Relaxed structures from a DFT study of the aqueous oxidation of the Si-Ge bond of Si(OH)3-GeH3 (a cluster model of SiGe) by H2O2; 3 further explicit waters, multistep oxidation

They can include metastable forms and fragments. Learned potentials proposed many of the starting structures.

The reactants' complex (1 Ge, 14 H, 8 O and 1 Si atoms, singlet), relaxed in B3LYP-D4 in a continuum of water:
24
pbc="F F F"
O -0.015 -2.333 -1.393
Si 0.987 -1.219 -0.704
O 0.403 -1.02 0.834
O 0.957 0.229 -1.484
Ge 3.213 -2.047 -0.788
O -2.46 -1.174 -0.589
O -2.331 -1.09 0.845
O -1.564 1.291 -1.231
O -1.379 2.681 1.121
O 0.876 1.319 2.001
H -0.969 -2.143 -1.247
H 0.624 -0.167 1.31
H 0.089 0.707 -1.48
H 3.682 -2.248 -2.243
H 4.181 -1.061 -0.104
H 3.316 -3.402 -0.058
H -2.279 -0.237 -0.881
H -1.345 -1.112 0.969
H -1.554 1.857 -0.42
H -1.978 1.823 -1.927
H -2.157 2.566 1.691
H -1.268 3.642 1.04
H 0.892 1.291 2.969
H 0.079 1.849 1.767

The products' complex (1 Ge, 14 H, 8 O and 1 Si atoms, singlet), relaxed in B3LYP-D4 in a continuum of water:
24
pbc="F F F"
O 0.264 -3.136 1.5
Si 0.461 -1.599 0.967
O 1.975 -1.434 0.375
O 0.177 -0.582 2.214
Ge -2.433 -1.56 -0.328
O -0.608 -1.374 -0.248
O 0.65 1.972 1.513
O -1.387 2.36 -0.332
O 2.395 1.105 -0.535
O 0.099 0.678 -1.958
H 0.738 -3.42 2.295
H 2.248 -0.539 0.054
H 0.33 0.387 2.03
H -2.996 -0.949 0.962
H -2.702 -3.066 -0.44
H -2.818 -0.782 -1.588
H -0.146 -0.144 -1.47
H -0.111 2.194 0.924
H -0.929 1.846 -1.036
H -1.461 3.261 -0.682
H 1.388 1.825 0.885
H 3.204 1.41 -0.974
H -0.036 0.485 -2.897
H 1.696 1.063 -1.23

An intermediate (1 Ge, 14 H, 8 O and 1 Si atoms, singlet), relaxed in B3LYP-D4 in a continuum of water:
24
pbc="F F F"
O -0.112 0.781 -1.406
Si 0.171 0.944 0.26
O 1.448 -0.301 0.236
O -0.759 -0.099 1.213
Ge 1.739 2.604 1.084
O -0.984 2.308 0.46
O -2.398 1.922 0.246
O -0.256 -1.609 -2.684
O 0.894 -2.584 -0.591
O -0.882 -2.806 1.266
H -0.741 1.428 -1.757
H 2.284 -0.002 -0.153
H -1.647 0.264 1.368
H 3.177 2.332 0.566
H 1.43 4.079 0.736
H 1.838 2.542 2.63
H -0.269 -0.701 -2.278
H -2.84 2.471 0.916
H -1.187 -1.854 -2.8
H -1.77 -3.084 0.993
H 1.196 -1.625 -0.234
H 0.41 -2.352 -1.46
H -0.914 -1.814 1.307
H 0.172 -2.844 0.08

An intermediate (1 Ge, 14 H, 8 O and 1 Si atoms, singlet), relaxed in B3LYP-D4 in a continuum of water:
24
pbc="F F F"
O -0.801 0.542 1.027
Si -0.902 -0.157 -0.507
O -1.664 -1.644 -0.545
O 0.665 -1.152 -0.083
Ge 0.277 0.834 -2.365
O -2.273 0.815 -1.07
O -3.449 0.725 -0.191
O 1.491 1.875 1.811
O 2.884 0.213 0.188
O 0.508 -2.736 2.029
H -1.53 1.149 1.226
H -2.608 -1.597 -0.757
H 0.593 -1.756 0.718
H 0.883 2.198 -1.956
H -0.626 1.1 -3.59
H 1.455 -0.04 -2.857
H 1.403 2.793 1.515
H -4.12 0.365 -0.798
H 0.64 1.442 1.559
H -0.035 -2.328 2.724
H 1.538 -0.648 -0.002
H 2.505 0.931 0.758
H 0.051 -3.565 1.816
H 3.115 0.643 -0.65
